Relaxed structures: Co3AsO8

One point defect at a time was put into Co3AsO8: As vacancy; As interstitial. The perfect cell has 48 atoms. Its lattice was held, and the atoms relaxed.

A neutral As vacancy in Co3AsO8 (R-3m), 48-atom cell, spin-polarized, relaxed in r2SCAN:
{"group": "R-3m", "cell": {"a": 11.176, "c": 13.677}, "sites": [["As", "9e", 0, 0.5, 0], ["Co", "18g", 0, 0.2493, 0.5], ["Co", "18h", 0.0813, 0.1626, 0.1653], ["O", "6c", 0, 0, 0.2356], ["O", "18h", 0.0002, 0.5001, 0.2317], ["O", "18h", 0.0767, 0.1534, 0.9002], ["O", "18h", 0.0918, 0.1836, 0.418], ["O", "36i", 0.0188, 0.2611, 0.2481]]}

A neutral As vacancy in Co3AsO8 (R-3m), 48-atom cell, spin-polarized, relaxed in PBEsol:
{"group": "R-3m", "cell": {"a": 11.149, "c": 13.761}, "sites": [["As", "9e", 0, 0.5, 0], ["Co", "18g", 0, 0.2494, 0.5], ["Co", "18h", 0.0816, 0.1631, 0.1652], ["O", "6c", 0, 0, 0.2363], ["O", "18h", 0.0003, 0.5001, 0.769], ["O", "18h", 0.0781, 0.1562, 0.8973], ["O", "18h", 0.0917, 0.1834, 0.4193], ["O", "36i", 0.0176, 0.261, 0.2476]]}

A neutral As interstitial in Co3AsO8 (R-3m), 48-atom cell, spin-polarized, relaxed in r2SCAN:
49
Lattice="0 -6.4524 -4.559 -5.5879 3.2262 -4.559 5.5879 3.2262 -4.559" pbc="T T T"
O -1.212 -0.773 -12.466
O 1.277 -0.766 -12.476
O 0.025 1.39 -12.463
Co -1.373 0.749 -11.362
O 0.043 -0.043 -10.422
As 0.014 6.414 -9.07
Co 0.028 -0.007 -8.561
O -1.183 -3.985 -7.938
O 1.31 -3.997 -7.914
O 0.055 -1.81 -7.908
O 4.073 0.832 -7.918
O -4.023 0.857 -7.93
O -1.537 0.859 -7.929
O 1.587 0.856 -7.931
O -2.797 3.035 -7.91
O 2.847 3.003 -7.928
O -2.765 -1.672 -7.671
O 2.754 -1.71 -7.743
O 0.03 3.186 -7.673
Co -4.134 -2.465 -6.831
Co -1.367 -2.466 -6.813
As 1.467 -2.539 -6.782
Co 2.818 -0.051 -6.801
Co -2.79 -0.04 -6.796
Co -4.184 2.366 -6.769
Co -1.387 2.394 -6.796
Co 1.444 2.39 -6.813
Co 4.226 2.359 -6.786
Co 0.037 4.777 -6.828
O 0.088 -3.243 -5.871
O -2.786 1.574 -5.92
O 2.837 1.562 -5.928
O -2.739 -3.097 -5.689
O 2.797 -3.131 -5.674
O -3.999 -0.951 -5.677
O 4.018 -0.954 -5.662
O -1.49 -0.919 -5.721
O 1.512 -0.946 -5.72
O 0.033 1.7 -5.719
O -1.219 3.905 -5.676
O 1.271 3.885 -5.671
As -2.679 -1.632 -4.554
As 0.007 3.092 -4.587
As 2.757 -1.579 -4.505
O 0.019 -0.065 -3.123
Co 0.032 1.54 -2.242
O 0.02 -1.502 -1.109
O -1.221 0.668 -1.133
O 1.266 0.66 -1.119

A neutral As interstitial in Co3AsO8 (R-3m), 48-atom cell, spin-polarized, relaxed in PBEsol:
49
Lattice="0 -6.4368 -4.587 -5.5744 3.2184 -4.587 5.5744 3.2184 -4.587" pbc="T T T"
O -1.214 -0.772 -12.511
O 1.285 -0.77 -12.524
O 0.027 1.393 -12.513
Co -1.362 0.751 -11.426
O 0.036 -0.035 -10.466
As 0.025 6.388 -9.119
Co 0.03 -0.01 -8.629
O -1.202 -3.981 -7.961
O 1.3 -4.018 -7.953
O 0.035 -1.786 -7.956
O -1.505 0.845 -7.972
O 1.561 0.838 -7.969
O -4.011 0.853 -7.967
O 2.826 3.006 -7.955
O 4.064 0.832 -7.948
O -2.776 3.039 -7.95
O 2.779 -1.704 -7.792
O -2.757 -1.665 -7.745
O 0.031 3.181 -7.735
Co -4.125 -2.454 -6.853
Co -1.371 -2.447 -6.853
Co 2.806 -0.052 -6.85
Co 0.039 4.764 -6.851
As 1.467 -2.541 -6.824
Co -2.769 -0.044 -6.84
Co -4.166 2.367 -6.822
Co -1.373 2.379 -6.842
Co 1.426 2.372 -6.846
Co 4.209 2.36 -6.826
O 2.814 1.54 -5.97
O -2.766 1.565 -5.971
O 0.069 -3.247 -5.911
O -1.475 -0.909 -5.773
O 1.507 -0.925 -5.768
O 0.024 1.68 -5.769
O -2.732 -3.087 -5.735
O 2.814 -3.136 -5.719
O -3.99 -0.931 -5.73
O 4.023 -0.94 -5.725
O -1.231 3.89 -5.732
O 1.273 3.868 -5.713
As -2.673 -1.613 -4.579
As -0.008 3.077 -4.612
As 2.755 -1.57 -4.536
O 0.012 -0.051 -3.139
Co 0.021 1.533 -2.248
O 0.025 -1.498 -1.135
O -1.227 0.672 -1.144
O 1.268 0.672 -1.145
